Relaxed surfaces of Si3Ni2Al (P-3m1)

Miller indices refer to the conventional cell with roughly a = 3.8 Å, c = 13.3 Å. A slab's termination, or an adsorbate's site, needn't be the most stable one. Unless it was free, the lattice is the bulk crystal's, which may come from another functional.

A (0001) slab (2 Al, 4 Ni and 6 Si atoms), relaxed in r2SCAN with the first 4 atoms held:
12
Lattice="3.9066 0 0 -1.9533 3.3832 0 0 0 24.9612" pbc="T T F"
Ni 1.953 1.128 11.052
Al 0 0 11.482
Ni 0 2.255 12.5
Si 1.953 1.128 13.329
Si 1.953 1.128 7.031
Si 0 2.255 7.686
Si 0 2.255 10.089
Si 0 2.255 14.757
Ni 1.953 1.128 15.558
Al 0 0 16.576
Ni 0 2.255 17.066
Si 1.953 1.128 17.985

A (01-13) slab (16 Al, 32 Ni and 48 Si atoms), relaxed in r2SCAN with the first 36 atoms held:
96
Lattice="7.8132 0 0 -1.9533 16.7575 0 0 0 24.7482" pbc="T T F"
Al 1.953 0.019 10.757
Al 5.86 0.019 10.757
Ni 0 1.512 11.038
Ni 3.907 1.512 11.038
Ni 1.953 7.154 10.995
Ni 5.86 7.154 10.995
Si 0 12.435 11.227
Si 3.907 12.435 11.227
Si 0 8.598 11.313
Si 3.907 8.598 11.313
Si 1.953 2.854 11.433
Si 5.86 2.854 11.433
Si 1.953 5.342 12.374
Si 5.86 5.342 12.374
Si 1.953 16.356 12.494
Si 5.86 16.356 12.494
Si 1.953 12.519 12.58
Si 5.86 12.519 12.58
Ni 1.953 1.043 12.812
Ni 5.86 1.043 12.812
Ni 0 6.684 12.77
Ni 3.907 6.684 12.77
Al 1.953 8.177 13.05
Al 5.86 8.177 13.05
Al 0 2.068 13.449
Al 3.907 2.068 13.449
Ni 1.953 3.561 13.73
Ni 5.86 3.561 13.73
Ni 0 9.203 13.687
Ni 3.907 9.203 13.687
Si 1.953 14.484 13.919
Si 5.86 14.484 13.919
Si 1.953 10.647 14.005
Si 5.86 10.647 14.005
Si 0 4.904 14.125
Si 3.907 4.904 14.125
Si 1.954 1.239 7.293
Al 1.973 3.838 7.344
Al 5.867 3.726 7.4
Ni 0.085 2.52 7.517
Ni 3.851 2.465 7.492
Si 1.995 12.418 7.45
Si 5.813 12.419 7.457
Ni -0.005 13.517 7.628
Ni 3.905 13.601 7.556
Al 1.949 14.929 7.744
Al 5.856 14.944 7.724
Ni 3.92 4.879 8.236
Ni 0.011 4.97 8.208
Si 5.88 6.141 8.212
Si 1.951 6.167 8.238
Ni -0.008 16.094 8.436
Ni 3.904 16.129 8.457
Si -0.065 0.705 8.745
Si 3.953 0.675 8.741
Si 1.958 10.408 8.657
Si 5.864 10.405 8.667
Si 2.718 8.203 8.9
Si 5.132 8.184 8.897
Si -0.003 3.247 9.665
Si 3.922 3.21 9.658
Si -0.007 14.255 9.781
Si 3.907 14.252 9.752
Ni 1.947 4.608 10.039
Ni 5.878 4.612 10.048
Si 0.007 10.489 9.962
Si 3.909 10.561 9.986
Al 0.002 6.101 10.234
Ni 1.954 15.671 10.154
Ni 5.856 15.672 10.151
Al 3.909 5.953 10.34
Si -0.747 16.733 14.974
Si 4.652 16.729 14.968
Si 3.913 7.442 15.059
Si -0.012 7.454 15.062
Si 0.002 14.519 15.227
Si 3.904 14.514 15.225
Ni 5.854 8.816 15.338
Ni 1.955 8.778 15.401
Si 5.827 2.023 15.545
Ni -0.002 3.265 15.543
Si 1.987 2.023 15.558
Ni 3.91 3.209 15.554
Al 0.071 10.134 15.941
Al 3.831 10.139 15.941
Ni 1.95 11.661 16.071
Ni 3.916 5.683 16.342
Al 1.947 4.372 16.389
Al 5.867 4.369 16.422
Ni -0.007 5.712 16.356
Si -0.109 12.557 16.521
Si 4.006 12.559 16.529
Si 1.958 6.914 16.625
Ni 5.855 11.23 16.582
Si 5.856 6.966 16.766
Si 5.849 9.218 17.634

A (01-16) slab (12 Al, 24 Ni and 36 Si atoms), relaxed in r2SCAN:
72
Lattice="3.9066 0 0 0 24.287 0 0 0 25.185" pbc="T T F"
Al 0 6.109 6.611
Si 0 8.725 7.039
Ni 1.953 7.403 7.13
Ni 1.953 4.843 7.297
Si 0 3.775 7.727
Al 1.953 17.122 8.402
Si 1.953 11.791 8.648
Si 1.953 19.861 8.581
Ni 0 10.37 8.734
Si 1.953 14.358 8.731
Si 1.953 22.317 8.713
Si 0 23.751 8.659
Ni 0 15.772 8.756
Ni 0 18.499 8.789
Al 1.953 8.848 8.917
Ni 0 7.416 8.951
Si 1.953 6.108 9.139
Si 0 1.877 9.209
Si 1.953 2.386 10.516
Si 0 14.472 10.52
Ni 1.953 10.423 10.591
Si 0 17.164 10.628
Ni 1.953 18.594 10.636
Al 0 19.998 10.556
Ni 1.953 13.104 10.691
Si 0 8.969 10.78
Al 0 11.644 10.764
Ni 1.953 21.311 10.785
Si 0 22.789 10.791
Si 1.953 4.739 11.117
Si 0 5.298 12.373
Ni 0 13.236 12.454
Ni 0 15.963 12.543
Si 1.953 17.343 12.504
Si 1.953 1.213 12.567
Si 1.953 11.763 12.618
Al 1.953 14.502 12.585
Ni 0 21.3 12.642
Al 1.953 22.761 12.6
Si 1.953 19.92 12.681
Ni 0 24.027 12.731
Si 0 7.678 12.812
Si 1.953 8.237 14.068
Al 0 1.332 14.421
Si 0 4.007 14.405
Si 0 14.475 14.394
Ni 1.953 15.952 14.4
Ni 1.953 18.669 14.549
Ni 1.953 24.159 14.494
Ni 1.953 2.553 14.594
Al 0 17.265 14.629
Si 0 20.099 14.557
Si 1.953 10.591 14.669
Si 0 22.791 14.665
Si 1.953 6.868 16.046
Si 0 11.099 15.976
Ni 0 5.56 16.234
Al 1.953 4.128 16.268
Ni 0 18.764 16.396
Ni 0 21.491 16.429
Si 1.953 1.186 16.537
Ni 0 2.606 16.451
Si 0 13.512 16.526
Si 1.953 14.946 16.472
Si 1.953 22.905 16.454
Si 1.953 17.402 16.604
Al 1.953 20.141 16.783
Si 0 9.201 17.458
Ni 1.953 8.133 17.888
Si 0 4.252 18.146
Ni 1.953 5.573 18.055
Al 0 6.867 18.574

A (01-11) slab (16 Al, 32 Ni and 48 Si atoms), relaxed in r2SCAN with the first 36 atoms held:
96
Lattice="7.8132 0 0 -1.9533 13.7566 0 0 0 27.0972" pbc="T T F"
Ni 1.953 13.38 11.38
Ni 5.86 13.38 11.38
Ni 1.953 2.873 11.719
Ni 5.86 2.873 11.719
Si 1.953 11.049 11.971
Si 5.86 11.049 11.971
Si 1.953 0.704 12.269
Si 5.86 0.704 12.269
Si 1.953 8.769 12.55
Si 5.86 8.769 12.55
Al 0 4.137 12.561
Al 3.907 4.137 12.561
Ni 0 12.253 12.829
Ni 3.907 12.253 12.829
Ni 1.953 4.832 13.549
Ni 5.86 4.832 13.549
Si 0 8.316 13.828
Si 3.907 8.316 13.828
Al 1.953 12.948 13.816
Al 5.86 12.948 13.816
Si 1.953 2.625 14.109
Si 5.86 2.625 14.109
Si 0 6.036 14.407
Si 3.907 6.036 14.407
Ni 1.953 0.455 14.659
Ni 5.86 0.455 14.659
Ni 0 3.705 14.998
Ni 3.907 3.705 14.998
Si 0 11.881 15.25
Si 3.907 11.881 15.25
Si 0 1.536 15.548
Si 3.907 1.536 15.548
Al 1.953 4.969 15.841
Al 5.86 4.969 15.841
Si 0 9.601 15.829
Si 3.907 9.601 15.829
Ni 1.952 2.837 7.04
Al 1.952 11.477 7.087
Al 5.863 11.243 7.182
Si 0.143 3.978 7.456
Si 3.758 3.982 7.464
Si 1.96 0.723 7.674
Si 5.854 0.785 7.699
Ni -0.01 12.296 8.055
Ni 3.918 12.309 8.063
Ni 0.006 1.894 8.419
Ni 3.901 1.889 8.417
Si -0.763 5.727 8.602
Si 4.672 5.729 8.604
Si -0.044 10.149 8.873
Si 3.946 10.163 8.893
Al 5.858 3.072 9.006
Si 1.963 13.489 9.011
Si 5.852 13.488 8.965
Al 1.954 3.178 9.28
Si -0.008 7.863 9.346
Si 3.921 7.868 9.358
Ni 1.952 11.255 9.535
Ni 5.859 11.326 9.603
Ni -0.065 4.054 10.165
Ni 3.969 4.061 10.166
Al 0.016 12.13 10.529
Al 3.89 12.159 10.523
Si 1.953 7.446 10.6
Si 5.866 7.519 10.66
Si -0.015 1.787 10.803
Si 3.921 1.791 10.805
Si 1.952 5.168 11.132
Si 5.861 5.198 11.132
Ni 1.988 13.02 16.169
Ni 5.828 13.025 16.165
Ni -0.003 5.809 16.822
Ni 3.911 5.783 16.819
Si 1.951 9.252 17.097
Si 5.86 9.26 17.084
Al 1.954 0.035 17.189
Al 5.861 0.249 17.166
Si 0.009 3.608 17.398
Si 3.9 3.599 17.4
Si 1.974 6.935 17.47
Si 5.829 6.979 17.688
Si 2.703 11.406 17.826
Si 5.132 11.409 17.819
Ni 0.021 1.42 17.952
Ni 3.888 1.418 17.953
Ni 5.863 4.71 18.231
Ni 1.954 4.76 18.273
Si 1.953 2.572 18.661
Si 5.862 2.567 18.664
Si 1.958 13.148 19.167
Si 5.857 13.149 19.169
Al 0.121 5.805 19.298
Al 3.789 5.806 19.297
Ni 1.955 0.459 19.387
Ni 5.861 0.528 19.437
Ni 5.862 6.622 19.852
